Relaxed structures from a DFT study of C2H6 adsorbed on bare bixbyite In2O3(111)

They can include metastable forms and reference structures, such as a clean host or a free molecule. Learned potentials proposed many of the starting structures, and made any amorphous part.

A slab (C2H6In48O72), relaxed in r2SCAN+rVV10 with the first 40 atoms held:
128
Lattice="14.3236 0 0 -7.1618 12.4046 0 0 0 29" pbc="T T F"
O -0.072 6.263 5
O 1.769 9.211 5
O -1.705 9.331 5
O 3.417 6.011 5.369
O -3.668 6.436 5.37
O 0.243 12.359 5.369
O 10.505 0.03 5.508
O 8.788 2.981 5.468
O 1.933 3.287 5.507
O 5.347 3.3 5.468
O 7.343 6.12 5.468
O 9.039 9.083 5.508
In -0.003 8.268 5.784
In 6.966 1.944 5.857
In 9.152 5.06 5.857
In 5.36 5.396 5.857
In -1.804 5.543 5.966
In 3.259 8.071 5.965
In -1.462 11.191 5.966
In 10.611 2.016 6.104
In 3.6 2.203 6.105
In 1.517 5.307 6.093
In 7.268 8.181 6.105
In -3.327 8.433 6.094
In 1.802 11.065 6.093
In 0.326 2.225 6.333
In -5.4 11.005 6.333
In 5.066 11.575 6.333
O 1.904 0.682 6.372
O 12.775 1.308 6.37
O 6.798 10.41 6.373
O 5.116 0.781 6.595
O 11.085 4.04 6.595
O 5.277 7.579 6.595
O -0.346 4.232 6.854
O 3.665 9.989 6.854
O -3.326 10.585 6.854
O 1.596 7.308 7.069
O -1.633 7.364 7.07
O 0.03 10.133 7.069
O 7.217 2.197 7.958
O 5.453 5.05 7.958
O 8.807 5.152 7.959
O 10.518 1.814 8.234
O 3.471 2.385 8.234
O 7.489 8.201 8.235
O 1.931 4.866 8.369
O -3.914 8.295 8.369
O 1.978 11.642 8.371
O 0.309 1.987 8.467
O -5.598 11.139 8.468
O 5.281 11.678 8.468
In 2.046 0.824 8.828
In 5.348 1.29 8.755
In 12.581 1.359 8.829
In 10.528 3.989 8.757
In 5.601 7.124 8.754
In 6.851 10.216 8.831
In -0.002 4.133 8.973
In 7.159 4.133 8.972
In -3.583 10.336 8.973
In 3.579 10.335 8.975
In 1.737 6.907 9.117
In -2.052 7.441 9.121
In 0.306 10.455 9.117
In 8.717 1.143 9.192
In 3.791 4.28 9.192
In 8.971 6.977 9.194
O -0.313 6.278 9.477
O 1.875 8.993 9.482
O -1.569 9.534 9.481
O -1.935 3.4 9.578
O 5.179 9.028 9.579
O -3.251 12.377 9.578
O 6.829 0.065 9.714
O 10.846 5.881 9.722
O 3.8 6.454 9.713
O 5.512 3.115 9.988
O 8.864 3.214 9.986
O 7.096 6.068 9.987
O 1.627 0.903 10.877
O 12.722 0.959 10.879
O 7.126 10.535 10.882
O 0.342 4.035 11.093
O -3.842 10.09 11.09
O 3.492 10.682 11.096
O 9.195 7.486 11.347
O 9.04 0.688 11.353
O 3.234 4.225 11.352
In -0.332 6.04 11.61
O 1.543 6.959 11.58
O -1.906 7.583 11.568
In 2.09 9.097 11.615
In -1.766 9.666 11.615
O 0.358 10.261 11.583
In 7.05 0.085 11.843
In 3.706 6.25 11.842
In -1.524 2.962 11.854
In 10.716 6.073 11.858
In 5.356 9.606 11.857
In -3.841 12.238 11.853
In 11.059 0.196 11.982
In 1.798 2.724 11.981
In 8.621 9.479 11.989
In 8.956 2.87 12.087
In 5.165 3.206 12.089
In 7.349 6.324 12.085
In 14.32 -0.001 12.162
O -1.936 4.98 12.444
O 3.814 8.236 12.442
O -1.885 11.588 12.444
O 6.973 2.145 12.481
O 8.963 4.964 12.477
O 5.528 5.287 12.482
O 3.661 1.831 12.58
O 10.9 2.257 12.58
O 6.915 8.313 12.593
O 0.065 2.006 12.948
O -5.466 11.345 12.949
O 5.387 11.461 12.95
H -3.609 8.869 13.486
H 9.753 6.656 14.363
H -2.796 6.698 14.474
C -3.738 8.665 14.557
C -3.72 7.168 14.827
H -4.673 9.135 14.87
H -2.928 9.186 15.07
H -3.79 6.954 15.895

A slab (C2H6In48O72), relaxed in r2SCAN+rVV10 with the first 40 atoms held:
128
Lattice="14.3236 0 0 -7.1618 12.4046 0 0 0 29" pbc="T T F"
O -0.072 6.263 5
O 1.769 9.211 5
O -1.705 9.331 5
O 3.417 6.011 5.369
O -3.668 6.436 5.37
O 0.243 12.359 5.369
O 10.505 0.03 5.508
O 8.788 2.981 5.468
O 1.933 3.287 5.507
O 5.347 3.3 5.468
O 7.343 6.12 5.468
O 9.039 9.083 5.508
In -0.003 8.268 5.784
In 6.966 1.944 5.857
In 9.152 5.06 5.857
In 5.36 5.396 5.857
In -1.804 5.543 5.966
In 3.259 8.071 5.965
In -1.462 11.191 5.966
In 10.611 2.016 6.104
In 3.6 2.203 6.105
In 1.517 5.307 6.093
In 7.268 8.181 6.105
In -3.327 8.433 6.094
In 1.802 11.065 6.093
In 0.326 2.225 6.333
In -5.4 11.005 6.333
In 5.066 11.575 6.333
O 1.904 0.682 6.372
O 12.775 1.308 6.37
O 6.798 10.41 6.373
O 5.116 0.781 6.595
O 11.085 4.04 6.595
O 5.277 7.579 6.595
O -0.346 4.232 6.854
O 3.665 9.989 6.854
O -3.326 10.585 6.854
O 1.596 7.308 7.069
O -1.633 7.364 7.07
O 0.03 10.133 7.069
O 7.219 2.197 7.958
O 5.453 5.051 7.96
O 8.807 5.152 7.958
O 10.517 1.814 8.233
O 3.471 2.385 8.235
O 7.489 8.201 8.235
O 1.931 4.867 8.369
O -3.915 8.296 8.371
O 1.977 11.644 8.369
O 0.309 1.987 8.467
O -5.597 11.139 8.469
O 5.281 11.679 8.467
In 2.046 0.825 8.832
In 5.348 1.289 8.754
In 12.581 1.36 8.829
In 10.528 3.987 8.754
In 5.6 7.123 8.757
In 6.85 10.216 8.829
In -0.002 4.133 8.973
In 7.16 4.133 8.972
In -3.583 10.337 8.975
In 3.579 10.337 8.973
In 1.739 6.907 9.12
In -2.05 7.442 9.118
In 0.307 10.455 9.117
In 8.717 1.143 9.192
In 3.791 4.28 9.195
In 8.971 6.977 9.192
O -0.315 6.279 9.481
O 1.876 8.994 9.478
O -1.569 9.532 9.482
O -1.936 3.4 9.578
O 5.179 9.029 9.578
O -3.251 12.376 9.58
O 6.83 0.064 9.713
O 10.848 5.882 9.714
O 3.802 6.453 9.722
O 5.515 3.111 9.987
O 8.865 3.216 9.989
O 7.103 6.069 9.986
O 1.632 0.904 10.882
O 12.723 0.958 10.877
O 7.127 10.538 10.879
O 0.34 4.032 11.09
O -3.84 10.088 11.096
O 3.491 10.683 11.093
O 3.238 4.22 11.347
O 9.042 0.688 11.352
O 9.203 7.485 11.354
In -0.331 6.041 11.616
O 1.543 6.961 11.571
O -1.909 7.584 11.582
In 2.092 9.097 11.611
In -1.766 9.666 11.616
O 0.359 10.261 11.581
In 7.053 0.084 11.842
In 10.721 6.063 11.843
In -1.521 2.958 11.853
In 3.701 6.244 11.858
In 5.354 9.604 11.854
In -3.84 12.24 11.858
In 11.061 0.195 11.981
In 1.799 2.727 11.989
In 8.62 9.48 11.982
In 8.96 2.87 12.089
In 5.167 3.202 12.085
In 7.355 6.321 12.087
In 7.159 12.402 12.161
O -1.936 4.978 12.445
O 3.812 8.237 12.445
O -1.883 11.59 12.442
O 6.976 2.144 12.482
O 8.975 4.966 12.482
O 5.539 5.28 12.477
O 3.662 1.833 12.593
O 10.903 2.255 12.581
O 6.914 8.311 12.58
O 0.064 1.998 12.949
O -5.462 11.339 12.95
O 5.387 11.458 12.948
H 1.273 4.836 13.482
H 3.683 5.083 14.338
C 1.529 4.796 14.549
H 2.761 6.596 14.497
H 1.592 3.744 14.834
C 2.819 5.552 14.824
H 0.679 5.222 15.085
H 3.052 5.571 15.889

A slab (C2H6In48O72), relaxed in r2SCAN+rVV10 with the first 40 atoms held:
128
Lattice="14.3236 0 0 -7.1618 12.4046 0 0 0 29" pbc="T T F"
O -0.072 6.263 5
O 1.769 9.211 5
O -1.705 9.331 5
O 3.417 6.011 5.369
O -3.668 6.436 5.37
O 0.243 12.359 5.369
O 10.505 0.03 5.508
O 8.788 2.981 5.468
O 1.933 3.287 5.507
O 5.347 3.3 5.468
O 7.343 6.12 5.468
O 9.039 9.083 5.508
In -0.003 8.268 5.784
In 6.966 1.944 5.857
In 9.152 5.06 5.857
In 5.36 5.396 5.857
In -1.804 5.543 5.966
In 3.259 8.071 5.965
In -1.462 11.191 5.966
In 10.611 2.016 6.104
In 3.6 2.203 6.105
In 1.517 5.307 6.093
In 7.268 8.181 6.105
In -3.327 8.433 6.094
In 1.802 11.065 6.093
In 0.326 2.225 6.333
In -5.4 11.005 6.333
In 5.066 11.575 6.333
O 1.904 0.682 6.372
O 12.775 1.308 6.37
O 6.798 10.41 6.373
O 5.116 0.781 6.595
O 11.085 4.04 6.595
O 5.277 7.579 6.595
O -0.346 4.232 6.854
O 3.665 9.989 6.854
O -3.326 10.585 6.854
O 1.596 7.308 7.069
O -1.633 7.364 7.07
O 0.03 10.133 7.069
O 7.217 2.201 7.957
O 5.453 5.051 7.959
O 8.807 5.156 7.957
O 10.518 1.815 8.233
O 3.47 2.385 8.235
O 7.489 8.202 8.234
O 1.929 4.866 8.371
O -3.916 8.296 8.369
O 1.977 11.641 8.367
O 0.308 1.987 8.468
O -5.598 11.139 8.468
O 5.279 11.679 8.469
In 2.045 0.824 8.831
In 5.347 1.289 8.754
In 12.581 1.359 8.832
In 10.528 3.988 8.754
In 5.601 7.125 8.754
In 6.85 10.217 8.828
In -0.003 4.133 8.975
In 7.16 4.136 8.973
In -3.584 10.336 8.973
In 3.576 10.335 8.976
In 1.738 6.908 9.117
In -2.05 7.442 9.117
In 0.307 10.452 9.121
In 8.716 1.144 9.185
In 3.791 4.279 9.192
In 8.97 6.978 9.192
O -0.312 6.281 9.484
O 1.881 8.989 9.485
O -1.574 9.53 9.475
O -1.935 3.401 9.58
O 5.18 9.03 9.578
O -3.253 12.376 9.58
O 6.826 0.066 9.708
O 10.849 5.883 9.713
O 3.801 6.451 9.713
O 5.513 3.115 9.988
O 8.866 3.225 9.985
O 7.1 6.071 9.989
O 1.628 0.901 10.881
O 12.722 0.958 10.882
O 7.128 10.539 10.878
O 0.341 4.035 11.097
O -3.84 10.088 11.095
O 3.489 10.68 11.099
O 9.045 0.698 11.326
O 3.236 4.223 11.353
O 9.203 7.486 11.352
O 0.356 10.265 11.544
In -0.33 6.042 11.618
O 1.544 6.96 11.592
O -1.908 7.585 11.583
In 2.088 9.097 11.625
In -1.766 9.668 11.609
In 7.056 0.086 11.837
In 10.72 6.064 11.842
In 3.71 6.247 11.841
In 5.358 9.605 11.849
In -1.524 2.958 11.857
In -3.837 12.238 11.856
In 11.057 0.194 11.985
In 1.799 2.723 11.983
In 8.621 9.48 11.982
In 8.961 2.869 12.084
In 5.169 3.203 12.089
In 7.355 6.322 12.09
In 7.159 12.402 12.164
O -1.938 4.978 12.442
O 3.825 8.23 12.434
O -1.877 11.588 12.444
O 6.979 2.144 12.482
O 8.974 4.966 12.48
O 5.534 5.282 12.482
O 3.664 1.83 12.582
O 10.901 2.252 12.588
O 6.917 8.313 12.582
O -5.461 11.34 12.95
O 0.067 2.003 12.951
O 5.388 11.457 12.952
H 1.904 11.728 13.484
H 2.722 9.477 14.336
H 0.939 9.562 14.302
C 1.913 11.486 14.555
C 1.845 9.979 14.755
H 2.827 11.908 14.977
H 1.062 12 15.008
H 1.815 9.722 15.815

A slab (C2H6In48O72), relaxed in r2SCAN+rVV10 with the first 40 atoms held:
128
Lattice="14.3236 0 0 -7.1618 12.4046 0 0 0 29" pbc="T T F"
O -0.072 6.263 5
O 1.769 9.211 5
O -1.705 9.331 5
O 3.417 6.011 5.369
O -3.668 6.436 5.37
O 0.243 12.359 5.369
O 10.505 0.03 5.508
O 8.788 2.981 5.468
O 1.933 3.287 5.507
O 5.347 3.3 5.468
O 7.343 6.12 5.468
O 9.039 9.083 5.508
In -0.003 8.268 5.784
In 6.966 1.944 5.857
In 9.152 5.06 5.857
In 5.36 5.396 5.857
In -1.804 5.543 5.966
In 3.259 8.071 5.965
In -1.462 11.191 5.966
In 10.611 2.016 6.104
In 3.6 2.203 6.105
In 1.517 5.307 6.093
In 7.268 8.181 6.105
In -3.327 8.433 6.094
In 1.802 11.065 6.093
In 0.326 2.225 6.333
In -5.4 11.005 6.333
In 5.066 11.575 6.333
O 1.904 0.682 6.372
O 12.775 1.308 6.37
O 6.798 10.41 6.373
O 5.116 0.781 6.595
O 11.085 4.04 6.595
O 5.277 7.579 6.595
O -0.346 4.232 6.854
O 3.665 9.989 6.854
O -3.326 10.585 6.854
O 1.596 7.308 7.069
O -1.633 7.364 7.07
O 0.03 10.133 7.069
O 7.217 2.197 7.959
O 5.453 5.05 7.958
O 8.806 5.151 7.958
O 10.518 1.813 8.234
O 3.471 2.385 8.234
O 7.489 8.201 8.234
O 1.931 4.865 8.37
O -3.914 8.295 8.368
O 1.977 11.643 8.371
O 0.309 1.987 8.468
O -5.598 11.139 8.467
O 5.281 11.679 8.468
In 2.046 0.825 8.829
In 5.348 1.29 8.755
In 12.582 1.359 8.831
In 10.528 3.987 8.755
In 5.602 7.124 8.755
In 6.851 10.216 8.831
In -0.002 4.133 8.973
In 7.159 4.133 8.973
In -3.583 10.336 8.973
In 3.578 10.335 8.974
In 1.737 6.907 9.117
In -2.05 7.443 9.121
In 0.306 10.455 9.118
In 8.716 1.143 9.193
In 3.791 4.28 9.193
In 8.971 6.977 9.191
O -0.311 6.276 9.476
O 1.875 8.993 9.482
O -1.569 9.538 9.48
O -1.935 3.4 9.58
O 5.18 9.029 9.579
O -3.251 12.378 9.578
O 6.83 0.066 9.715
O 10.847 5.879 9.714
O 3.801 6.454 9.714
O 5.512 3.115 9.989
O 8.864 3.215 9.988
O 7.098 6.068 9.988
O 1.628 0.902 10.879
O 12.723 0.959 10.88
O 7.13 10.536 10.881
O 0.34 4.035 11.096
O -3.842 10.091 11.089
O 3.491 10.682 11.095
O 9.197 7.485 11.343
O 9.041 0.688 11.355
O 3.235 4.226 11.354
O -1.907 7.583 11.549
In -0.332 6.041 11.611
O 1.543 6.959 11.579
In 2.09 9.097 11.616
In -1.769 9.667 11.616
O 0.357 10.261 11.583
In 7.05 0.084 11.844
In 10.716 6.068 11.845
In 3.708 6.251 11.843
In -1.524 2.962 11.856
In 5.356 9.606 11.854
In -3.841 12.239 11.852
In 11.06 0.195 11.982
In 1.798 2.725 11.982
In 8.625 9.478 11.987
In 8.958 2.869 12.088
In 5.166 3.207 12.09
In 7.356 6.323 12.089
In 7.159 12.403 12.162
O -1.94 4.985 12.445
O 3.814 8.236 12.442
O -1.885 11.588 12.445
O 6.974 2.146 12.482
O 8.972 4.964 12.479
O 5.532 5.287 12.482
O 3.662 1.831 12.58
O 10.902 2.256 12.581
O 6.914 8.313 12.584
O 0.066 2.005 12.949
O 5.388 11.46 12.949
O -5.463 11.342 12.953
H -3.494 8.54 13.469
H 8.588 7.834 14.51
C -3.725 8.676 14.535
H -4.064 9.705 14.669
H 9.86 6.635 14.798
C 9.553 7.666 14.998
H -2.782 8.555 15.073
H 9.382 7.751 16.071
